Relaxed structures: Pm-3m Ni3Si(100) on Fm-3m TaN(100)

4 cells of Ni3Si(100) on 5 of TaN(100), with [001] along [01-3]; the film is strained by +0.3% and +0.3% in the plane and −0.3% along its normal. The learned potential PET-MAD placed the film on the substrate, for up to three pairs of terminations. DFT then relaxed up to 6 Å on each side of the interface, with the rest of the substrate held and the rest of the film rigid, and the same atoms of each slab alone.

The interface (30 N, 48 Ni, 16 Si and 30 Ta atoms), relaxed in r2SCAN+rVV10:
124
Lattice="3.1032 6.2063 0 -6.2063 3.1032 0 0 0 40.32" pbc="T T F"
N -3.381 3.003 7.304
N -0.277 3.003 7.304
N -3.381 6.106 7.304
N -0.277 6.106 7.304
N 2.826 6.106 7.304
Ta -1.831 1.448 7.665
Ta -4.934 4.551 7.665
Ta -1.831 4.551 7.665
Ta 1.272 4.551 7.665
Ta -1.831 7.654 7.665
Ta -3.341 3.025 9.59
Ta -0.238 3.025 9.59
Ta -3.341 6.128 9.59
Ta -0.238 6.128 9.59
Ta 2.865 6.128 9.59
N -1.789 1.476 9.841
N -4.892 4.58 9.841
N -1.789 4.58 9.841
N 1.314 4.58 9.841
N -1.789 7.683 9.841
N -3.404 3.011 11.845
N -0.301 3.011 11.845
N -3.404 6.114 11.845
N -0.301 6.114 11.845
N 2.802 6.114 11.845
Ta -1.844 1.462 12.056
Ta -4.947 4.565 12.056
Ta -1.844 4.565 12.056
Ta 1.259 4.565 12.056
Ta -1.844 7.668 12.056
Ta -0.261 6.232 13.962
Ta -3.171 3.079 14.056
N -4.927 4.583 14.12
Ta 2.833 5.976 14.06
N -1.731 1.375 14.243
N 1.104 4.582 14.187
N -1.783 4.776 14.243
Ta -3.361 6.29 14.306
N -1.653 7.8 14.277
Ta -0.392 3.05 14.446
Ta 1.35 4.542 16.328
Ta -4.917 4.658 16.313
N 2.839 6.171 16.326
Ta -1.748 1.603 16.365
Ta -1.782 4.529 16.378
N -0.264 6.171 16.403
Ta -1.934 7.643 16.357
N -3.386 3.02 16.457
N -3.327 6.074 16.624
N -0.211 3.092 16.709
N -4.951 4.511 18.432
N 1.364 4.683 18.442
N -1.84 7.746 18.45
N -1.75 1.446 18.453
N -1.797 4.597 18.574
Ta -3.342 2.991 18.954
Ta -0.17 3.118 19.007
Ta -3.413 6.079 18.982
Ta -0.255 6.211 18.951
Ta 2.854 6.154 19.069
Ni -1.78 4.609 20.65
Ni -0.217 7.722 21.044
Ni -0.999 2.229 21.1
Ni 1.33 3.065 21.107
Ni -4.124 3.827 21.067
Ni 0.563 5.405 21.066
Ni -2.544 7.001 21.065
Ni 2.878 6.166 21.345
Si -2.538 3.084 22.741
Ni -0.314 3.899 22.744
Ni -3.231 5.34 22.737
Si -1.017 6.15 22.73
Si 0.555 1.573 22.815
Si 2.104 4.555 22.812
Ni -1.679 8.468 22.843
Ni 1.228 6.96 22.85
Ni -0.996 2.296 24.497
Ni 1.329 3.064 24.457
Ni -4.094 3.856 24.501
Ni -1.774 4.617 24.534
Ni 0.546 5.376 24.508
Ni 2.882 6.168 24.465
Ni -2.554 6.938 24.499
Ni -0.224 7.719 24.564
Si 0.552 1.513 26.224
Si -2.551 3.065 26.224
Ni -0.223 3.841 26.224
Si 2.104 4.617 26.224
Ni -3.326 5.392 26.224
Si -0.999 6.168 26.224
Ni 1.328 6.944 26.224
Ni -1.775 8.495 26.224
Ni -0.999 2.289 27.949
Ni 1.328 3.065 27.949
Ni -4.102 3.841 27.949
Ni -1.775 4.617 27.949
Ni 0.552 5.392 27.949
Ni 2.88 6.168 27.949
Ni -2.551 6.944 27.949
Ni -0.223 7.72 27.949
Si 0.555 1.515 29.649
Si -2.548 3.066 29.649
Si 2.107 4.618 29.649
Si -0.996 6.169 29.649
Ni -0.224 3.842 29.664
Ni -3.327 5.393 29.664
Ni 1.327 6.945 29.664
Ni -1.776 8.496 29.664
Ni -0.999 2.292 31.387
Ni 1.328 3.068 31.389
Ni -4.102 3.844 31.387
Ni -1.775 4.62 31.389
Ni 0.553 5.395 31.387
Ni 2.88 6.171 31.389
Ni -2.55 6.947 31.387
Ni -0.224 7.723 31.389
Si 0.554 1.518 32.998
Si -2.549 3.069 32.998
Si 2.106 4.621 32.998
Si -0.997 6.172 32.998
Ni -0.222 3.843 33.13
Ni -3.325 5.395 33.13
Ni 1.33 6.946 33.13
Ni -1.773 8.498 33.13

The strained slab of Pm-3m Ni3Si(100) alone (48 Ni and 16 Si atoms), relaxed in r2SCAN+rVV10:
64
Lattice="3.1032 6.2063 0 -6.2063 3.1032 0 0 0 25.6" pbc="T T F"
Ni -1.029 2.3 6.802
Ni 1.298 3.076 6.8
Ni -4.132 3.851 6.801
Ni -1.804 4.628 6.803
Ni 0.523 5.403 6.802
Ni 2.85 6.179 6.802
Ni -2.58 6.955 6.803
Ni -0.253 7.73 6.802
Si 0.523 1.525 8.414
Si -2.581 3.076 8.414
Ni -0.252 3.852 8.445
Si 2.074 4.627 8.415
Ni -3.358 5.403 8.445
Si -1.028 6.18 8.415
Ni 1.298 6.955 8.445
Ni -1.804 8.508 8.445
Ni -1.028 2.3 10.149
Ni 1.299 3.077 10.15
Ni -4.133 3.852 10.15
Ni -1.806 4.626 10.148
Ni 0.521 5.404 10.149
Ni 2.849 6.178 10.149
Ni -2.579 6.954 10.148
Ni -0.253 7.732 10.149
Si 0.523 1.524 11.874
Si -2.58 3.076 11.874
Ni -0.253 3.852 11.874
Si 2.074 4.627 11.874
Ni -3.356 5.403 11.874
Si -1.029 6.179 11.874
Ni 1.298 6.955 11.874
Ni -1.805 8.506 11.874
Ni -1.029 2.3 13.598
Ni 1.298 3.076 13.598
Ni -4.132 3.852 13.598
Ni -1.805 4.627 13.598
Ni 0.523 5.403 13.598
Ni 2.85 6.179 13.598
Ni -2.58 6.955 13.598
Ni -0.253 7.731 13.598
Si 0.526 1.525 15.298
Si -2.577 3.077 15.298
Ni -0.254 3.853 15.313
Si 2.077 4.628 15.298
Ni -3.357 5.404 15.313
Si -1.026 6.18 15.298
Ni 1.298 6.956 15.313
Ni -1.805 8.507 15.313
Ni -1.028 2.303 17.037
Ni 1.298 3.079 17.038
Ni -4.131 3.855 17.037
Ni -1.805 4.631 17.038
Ni 0.523 5.406 17.037
Ni 2.85 6.182 17.038
Ni -2.58 6.958 17.037
Ni -0.253 7.734 17.038
Si 0.524 1.529 18.647
Si -2.579 3.08 18.647
Si 2.076 4.632 18.647
Si -1.027 6.183 18.647
Ni -0.251 3.854 18.779
Ni -3.354 5.406 18.779
Ni 1.3 6.957 18.779
Ni -1.803 8.509 18.779

The interface (30 N, 48 Ni, 16 Si and 30 Ta atoms), relaxed in r2SCAN+rVV10:
124
Lattice="3.1032 6.2063 0 -6.2063 3.1032 0 0 0 40.32" pbc="T T F"
N -3.381 3.003 7.252
N -0.277 3.003 7.252
N -3.381 6.106 7.252
N -0.277 6.106 7.252
N 2.826 6.106 7.252
Ta -1.831 1.448 7.613
Ta -4.934 4.551 7.613
Ta -1.831 4.551 7.613
Ta 1.272 4.551 7.613
Ta -1.831 7.654 7.613
Ta -3.341 3.025 9.538
Ta -0.238 3.025 9.538
Ta -3.341 6.128 9.538
Ta -0.238 6.128 9.538
Ta 2.865 6.128 9.538
N -1.789 1.476 9.789
N -4.892 4.58 9.789
N -1.789 4.58 9.789
N 1.314 4.58 9.789
N -1.789 7.683 9.789
N -3.404 3.011 11.793
N -0.301 3.011 11.793
N -3.404 6.114 11.793
N -0.301 6.114 11.793
N 2.802 6.114 11.793
Ta -1.844 1.462 12.004
Ta -4.947 4.565 12.004
Ta -1.844 4.565 12.004
Ta 1.259 4.565 12.004
Ta -1.844 7.668 12.004
Ta -3.213 3.069 13.92
Ta -0.187 0.116 14.011
Ta -0.41 6.19 13.986
N -4.671 4.618 14.132
N 1.32 4.638 14.062
N -1.897 1.41 14.223
N -1.686 4.486 14.185
N -1.78 7.906 14.168
Ta -0.197 2.908 14.267
Ta -3.185 6.18 14.309
Ta 1.313 4.531 16.24
Ta -1.679 1.548 16.309
N -3.32 3.064 16.299
Ta -4.945 4.67 16.257
Ta -1.811 4.675 16.33
N 2.896 6.145 16.34
N -0.196 6.175 16.27
Ta -1.825 7.595 16.27
N -0.262 3.124 16.573
N -3.377 6.12 16.61
N -1.873 1.47 18.38
N -4.907 4.576 18.418
N -1.713 4.653 18.41
N 1.318 4.728 18.361
N -1.742 7.664 18.379
Ta -0.306 2.953 18.915
Ta -3.282 3.141 18.898
Ta 2.96 6.082 18.924
Ta -3.437 6.236 18.922
Ta -0.227 6.164 18.985
Ni -0.953 0.742 21.061
Ni -4.118 2.305 21.055
Ni 0.579 3.788 21.054
Ni -2.577 5.35 21.058
Si -1.779 3.036 21.215
Si -4.863 4.603 21.226
Si -3.324 7.7 21.222
Si -0.212 6.148 21.454
Ni -2.536 1.532 22.885
Ni -0.218 2.263 22.886
Ni -5.64 3.042 22.885
Ni -3.315 3.825 22.887
Ni -0.998 4.552 22.876
Ni 1.377 5.367 22.883
Ni -4.101 6.152 22.887
Ni -1.808 6.93 22.878
Ni -0.993 0.719 24.607
Ni -4.099 2.264 24.606
Ni 0.562 3.824 24.606
Si -4.871 4.596 24.62
Ni -2.538 5.368 24.604
Si -0.217 6.146 24.611
Si -1.766 3.043 24.665
Si -3.318 7.699 24.665
Ni -2.543 1.492 26.335
Ni -0.216 2.267 26.335
Ni -5.646 3.043 26.335
Ni -3.319 3.819 26.335
Ni -0.991 4.595 26.335
Ni 1.336 5.371 26.335
Ni -4.095 6.146 26.335
Ni -1.767 6.922 26.335
Ni -0.991 0.716 28.06
Ni -4.095 2.267 28.06
Si -1.767 3.043 28.06
Ni 0.56 3.819 28.06
Si -4.87 4.595 28.06
Ni -2.543 5.371 28.06
Si -0.216 6.146 28.06
Si -3.319 7.698 28.06
Ni -2.544 1.492 29.769
Ni -0.217 2.268 29.769
Ni -5.647 3.043 29.769
Ni -3.32 3.819 29.769
Ni -0.993 4.595 29.769
Ni 1.335 5.371 29.769
Ni -4.096 6.146 29.769
Ni -1.768 6.923 29.769
Ni -0.993 0.717 31.473
Ni -4.096 2.269 31.473
Si -1.767 3.045 31.518
Ni 0.559 3.82 31.473
Si -4.87 4.597 31.518
Ni -2.544 5.372 31.473
Si -0.215 6.149 31.518
Si -3.318 7.7 31.518
Ni -2.545 1.494 33.109
Ni -0.216 2.27 33.109
Ni -5.649 3.045 33.109
Ni -3.319 3.821 33.109
Ni -0.994 4.597 33.109
Ni 1.335 5.373 33.109
Ni -4.097 6.148 33.109
Ni -1.768 6.924 33.109

The strained slab of Pm-3m Ni3Si(100) alone (48 Ni and 16 Si atoms), relaxed in r2SCAN+rVV10:
64
Lattice="3.1032 6.2063 0 -6.2063 3.1032 0 0 0 25.6" pbc="T T F"
Ni -1.008 0.708 6.778
Ni -4.111 2.259 6.778
Ni 0.543 3.811 6.778
Ni -2.56 5.363 6.778
Si -1.784 3.036 6.985
Si -4.887 4.587 6.985
Si -0.232 6.139 6.985
Si -3.336 7.69 6.985
Ni -2.56 1.484 8.552
Ni -0.232 2.26 8.552
Ni -5.663 3.035 8.552
Ni -3.336 3.811 8.552
Ni -1.008 4.587 8.552
Ni 1.319 5.363 8.552
Ni -4.111 6.139 8.552
Ni -1.784 6.914 8.552
Ni -1.008 0.708 10.261
Ni -4.111 2.26 10.261
Si -1.784 3.035 10.346
Ni 0.543 3.811 10.261
Si -4.887 4.587 10.346
Ni -2.56 5.363 10.261
Si -0.232 6.139 10.346
Si -3.335 7.69 10.346
Ni -2.56 1.484 12.004
Ni -0.232 2.26 12.004
Ni -5.663 3.035 12.004
Ni -3.336 3.811 12.004
Ni -1.008 4.587 12.004
Ni 1.319 5.363 12.004
Ni -4.111 6.138 12.004
Ni -1.784 6.914 12.004
Ni -1.008 0.708 13.728
Ni -4.111 2.26 13.728
Si -1.784 3.035 13.728
Ni 0.543 3.811 13.728
Si -4.887 4.587 13.728
Ni -2.56 5.363 13.728
Si -0.232 6.139 13.728
Si -3.336 7.69 13.728
Ni -2.561 1.484 15.437
Ni -0.234 2.26 15.437
Ni -5.664 3.035 15.437
Ni -3.337 3.812 15.437
Ni -1.009 4.587 15.437
Ni 1.318 5.363 15.437
Ni -4.113 6.138 15.437
Ni -1.785 6.915 15.437
Ni -1.01 0.709 17.141
Ni -4.113 2.261 17.141
Ni 0.542 3.812 17.141
Ni -2.561 5.364 17.141
Si -1.783 3.037 17.186
Si -4.886 4.589 17.186
Si -0.232 6.141 17.186
Si -3.335 7.692 17.186
Ni -2.562 1.486 18.777
Ni -0.233 2.262 18.777
Ni -5.665 3.037 18.777
Ni -3.336 3.813 18.777
Ni -1.011 4.589 18.777
Ni 1.319 5.365 18.777
Ni -4.114 6.14 18.777
Ni -1.784 6.916 18.777
